Relaxed structures: P4/mmm Sr2Nb5O9(001) on Pnma SrHfO3(010)

2 cells of Sr2Nb5O9(001) on 1 of SrHfO3(010), with [1-10] along [001]; the film is strained by −1.3% and −1.6% in the plane and +1.0% along its normal. The learned potential PET-MAD placed the film on the substrate, for up to three pairs of terminations. DFT then relaxed up to 6 Å on each side of the interface, with the rest of the substrate held and the rest of the film rigid, and the same atoms of each slab alone.

The interface (10 Hf, 10 Nb, 48 O and 14 Sr atoms), relaxed in r2SCAN+rVV10:
82
Lattice="5.7614 0 0 0 5.779 0 0 0 44.8" pbc="T T F"
O 3.241 2.734 7.143
O 5.402 5.622 7.143
Sr 2.999 0.218 7.283
Sr 5.648 3.11 7.287
O 1.177 1.712 8.905
O 1.706 4.602 8.905
Hf 0.015 0.022 9.139
Hf 2.866 2.91 9.139
O 4.068 1.192 9.426
O 4.577 4.08 9.427
O 0.386 0.096 11.222
Sr 5.743 2.741 11.238
O 2.497 2.986 11.222
Sr 2.902 5.629 11.237
O 4.139 1.263 12.961
O 4.503 4.152 12.961
Hf 0 0 13.253
Hf 2.881 2.889 13.253
O 1.258 1.627 13.544
O 1.622 4.516 13.544
Sr 2.851 0.141 15.289
O 3.273 2.81 15.289
Sr 0.03 3.031 15.289
O 5.369 5.7 15.289
O 1.258 1.627 17.035
O 1.622 4.516 17.035
Hf 0 0 17.326
Hf 2.881 2.889 17.326
O 4.139 1.263 17.617
O 4.503 4.152 17.617
O 0.393 0.079 19.363
Sr 5.731 2.748 19.363
O 2.488 2.969 19.363
Sr 2.91 5.638 19.363
O 4.129 1.252 21.11
O 4.513 4.142 21.11
Hf 0.002 0.002 21.393
Hf 2.879 2.892 21.393
O 1.248 1.638 21.697
O 1.633 4.527 21.697
Sr 2.852 0.158 23.439
O 3.271 2.8 23.435
Sr 0.029 3.048 23.439
O 5.371 5.689 23.435
O 1.221 1.665 25.226
O 1.66 4.555 25.226
Hf 5.746 0.01 25.464
Hf 2.896 2.899 25.464
O 4.087 1.211 25.742
O 4.555 4.101 25.743
O 0.304 0.045 27.511
O 2.576 2.935 27.511
Sr 0.005 2.797 27.55
Sr 2.876 5.687 27.55
O 4.284 1.393 29.335
O 4.358 4.283 29.334
Nb 2.868 2.866 29.522
Nb 0.013 5.755 29.522
O 1.41 1.462 29.632
O 1.471 4.351 29.631
O 2.996 2.878 31.451
O 5.646 5.767 31.451
Sr 5.758 2.88 31.653
Sr 2.885 5.77 31.653
O 1.44 1.436 33.402
O 4.321 1.437 33.4
O 1.44 4.327 33.4
O 4.321 4.326 33.402
Nb 2.882 2.881 33.537
Nb 0.001 5.771 33.537
O 0 2.88 35.453
O 2.88 5.77 35.453
Nb 1.44 1.438 35.597
Nb 4.324 1.434 35.595
Nb 1.444 4.324 35.595
Nb 4.321 4.327 35.597
Nb 2.884 2.888 37.552
Nb 0.003 5.777 37.552
O 1.437 1.444 37.67
O 4.322 1.439 37.669
O 1.441 4.328 37.669
O 4.318 4.334 37.67

The strained slab of P4/mmm Sr2Nb5O9(001) alone (10 Nb, 18 O and 4 Sr atoms), relaxed in r2SCAN+rVV10:
32
Lattice="5.7614 0 0 0 5.779 0 0 0 24" pbc="T T F"
O 5.545 0.217 6.944
O 3.099 2.655 6.944
Sr 2.99 0.105 7.19
Sr 5.655 2.769 7.19
O 1.443 4.328 8.654
O 1.438 1.439 8.873
Nb 2.872 2.891 8.882
O 4.325 4.323 8.865
Nb 0.011 5.761 8.882
O 4.318 1.433 9.093
O 2.797 2.971 10.837
O 0.086 5.683 10.836
Sr 5.761 2.88 11.08
Sr 2.886 5.773 11.08
O 1.442 1.437 12.808
O 4.323 1.438 12.806
O 1.442 4.327 12.806
O 4.323 4.327 12.808
Nb 2.883 2.882 12.943
Nb 0.003 5.771 12.943
O 0.001 2.881 14.858
O 2.882 5.77 14.858
Nb 1.442 1.438 15.002
Nb 4.326 1.435 15
Nb 1.445 4.324 15
Nb 4.322 4.328 15.002
Nb 2.885 2.889 16.958
Nb 0.005 5.778 16.958
O 1.438 1.445 17.075
O 4.323 1.44 17.075
O 1.442 4.329 17.075
O 4.319 4.334 17.075

The interface (10 Hf, 10 Nb, 48 O and 14 Sr atoms), relaxed in r2SCAN+rVV10:
82
Lattice="5.7614 0 0 0 5.779 0 0 0 44.8" pbc="T T F"
O 4.234 1.351 7.078
O 4.414 4.239 7.071
Hf 5.706 0.008 7.327
Hf 2.937 2.899 7.327
O 1.383 1.493 7.508
O 1.503 4.384 7.509
Sr 2.836 0.076 9.14
Sr 0.044 2.965 9.137
O 3.25 2.837 9.266
O 5.396 5.722 9.265
O 1.238 1.646 11.007
O 1.643 4.537 11.01
Hf 2.87 2.878 11.312
Hf 0.008 5.767 11.312
O 4.139 1.263 11.59
O 4.503 4.152 11.59
O 0.393 0.079 13.335
Sr 5.731 2.748 13.335
O 2.488 2.969 13.335
Sr 2.91 5.638 13.335
O 4.139 1.263 15.081
O 4.503 4.152 15.081
Hf 0 0 15.372
Hf 2.881 2.889 15.372
O 1.258 1.627 15.663
O 1.622 4.516 15.663
Sr 2.851 0.141 17.409
O 3.273 2.81 17.409
Sr 0.03 3.031 17.409
O 5.369 5.7 17.409
O 1.258 1.627 19.154
O 1.622 4.516 19.154
Hf 0 0 19.445
Hf 2.881 2.889 19.445
O 4.139 1.263 19.736
O 4.503 4.152 19.736
O 0.375 0.089 21.483
Sr 5.736 2.739 21.489
O 2.506 2.972 21.483
Sr 2.906 5.631 21.491
O 4.076 1.2 23.32
O 4.569 4.09 23.314
Hf 2.857 2.885 23.526
Hf 0.023 5.773 23.526
O 1.721 4.614 23.743
O 1.165 1.722 23.75
Sr 2.918 0.086 25.58
O 3.104 2.844 25.559
Sr 5.723 2.976 25.583
O 5.54 5.723 25.558
O 1.444 1.453 27.486
O 1.44 4.343 27.488
Nb 5.751 0.011 27.634
O 4.331 1.462 27.569
Nb 2.894 2.901 27.633
O 4.316 4.35 27.572
Nb 1.443 1.46 29.639
Nb 1.441 4.35 29.64
O 2.881 0.014 29.689
Nb 4.325 1.458 29.672
O 0.004 2.904 29.688
Nb 4.325 4.352 29.673
Nb 0.003 0.012 31.661
Nb 2.881 2.902 31.662
O 1.442 1.458 31.806
O 4.325 1.46 31.832
O 1.444 4.348 31.807
O 4.322 4.348 31.833
Sr 2.89 0.021 33.564
Sr 0.009 2.91 33.564
O 5.756 0.004 33.78
O 2.875 2.893 33.78
Nb 0.004 0.014 35.743
O 4.327 1.461 35.75
Nb 2.884 2.903 35.743
O 1.446 4.35 35.75
O 1.44 1.455 35.751
O 4.321 4.345 35.751
Sr 2.896 0.023 37.42
Sr 0.015 2.912 37.42
O 2.865 2.883 37.716
O 5.746 5.773 37.716

The strained slab of P4/mmm Sr2Nb5O9(001) alone (10 Nb, 18 O and 4 Sr atoms), relaxed in r2SCAN+rVV10:
32
Lattice="5.7614 0 0 0 5.779 0 0 0 24" pbc="T T F"
O 1.444 1.447 6.937
O 4.326 1.448 6.937
O 1.445 4.338 6.937
O 4.324 4.336 6.937
Nb 0.004 0.002 7.031
Nb 2.884 2.892 7.031
Nb 1.444 1.447 9.002
Nb 4.325 1.447 9.002
Nb 1.444 4.336 9.002
Nb 4.325 4.336 9.002
O 2.884 0.002 9.106
O 0.004 2.891 9.106
Nb 0.003 0.001 11.042
Nb 2.883 2.89 11.042
O 1.443 1.446 11.19
O 4.325 1.447 11.19
O 1.444 4.336 11.19
O 4.324 4.335 11.19
Sr 2.891 0.009 12.93
Sr 0.01 2.898 12.93
O 2.876 2.881 13.147
O 5.757 5.771 13.147
Nb 0.005 0.002 15.109
O 1.441 1.444 15.117
O 4.328 1.449 15.116
Nb 2.886 2.892 15.109
O 1.448 4.338 15.116
O 4.322 4.333 15.117
Sr 2.897 0.011 16.787
Sr 0.016 2.9 16.787
O 2.866 2.872 17.082
O 5.747 5.761 17.082

The interface (10 Hf, 10 Nb, 48 O and 14 Sr atoms), relaxed in r2SCAN+rVV10:
82
Lattice="5.7614 0 0 0 5.779 0 0 0 44.8" pbc="T T F"
O 4.234 1.351 6.972
O 4.414 4.239 6.964
Hf 5.706 0.008 7.221
Hf 2.937 2.899 7.221
O 1.383 1.493 7.402
O 1.503 4.384 7.403
Sr 2.836 0.076 9.034
Sr 0.044 2.965 9.031
O 3.25 2.837 9.16
O 5.396 5.722 9.159
O 1.238 1.646 10.9
O 1.643 4.537 10.903
Hf 2.87 2.878 11.206
Hf 0.008 5.767 11.206
O 4.139 1.263 11.484
O 4.503 4.152 11.484
O 0.393 0.079 13.229
Sr 5.731 2.748 13.229
O 2.488 2.969 13.229
Sr 2.91 5.638 13.229
O 4.139 1.263 14.974
O 4.503 4.152 14.974
Hf 0 0 15.266
Hf 2.881 2.889 15.266
O 1.258 1.627 15.557
O 1.622 4.516 15.557
Sr 2.851 0.141 17.302
O 3.273 2.81 17.302
Sr 0.03 3.031 17.302
O 5.369 5.7 17.302
O 1.258 1.627 19.047
O 1.622 4.516 19.047
Hf 0 0 19.339
Hf 2.881 2.889 19.339
O 4.139 1.263 19.63
O 4.503 4.152 19.63
O 0.384 0.076 21.373
Sr 5.737 2.747 21.364
O 2.497 2.975 21.373
Sr 2.905 5.638 21.361
O 4.143 1.268 23.152
O 4.499 4.156 23.165
Hf 0.013 0.003 23.434
Hf 2.865 2.893 23.433
O 1.25 1.636 23.639
O 1.627 4.523 23.655
Sr 2.953 0.126 25.278
Sr 5.686 2.999 25.276
O 3.176 2.799 25.481
O 5.463 5.725 25.481
O 0.212 2.952 27.659
O 2.668 5.748 27.659
Sr 0.059 0.028 27.908
Sr 2.821 2.962 27.907
O 4.315 1.485 29.523
O 4.326 4.375 29.565
Nb 2.88 0.04 29.668
O 1.44 1.479 29.723
Nb 0.001 2.927 29.668
O 1.44 4.369 29.769
O 2.962 0.05 31.607
O 5.678 2.903 31.608
Sr 0 0.037 31.831
Sr 2.886 2.926 31.831
O 1.441 1.478 33.566
O 4.322 1.477 33.568
O 1.441 4.367 33.568
O 4.322 4.367 33.566
Nb 2.882 0.033 33.704
Nb 0.002 2.922 33.704
O 0.001 0.031 35.619
O 2.881 2.921 35.619
Nb 1.444 1.475 35.761
Nb 4.321 1.478 35.763
Nb 1.441 4.368 35.763
Nb 4.325 4.364 35.761
Nb 2.885 0.039 37.719
Nb 0.004 2.929 37.719
O 1.442 1.48 37.835
O 4.318 1.485 37.836
O 1.438 4.374 37.836
O 4.322 4.369 37.835
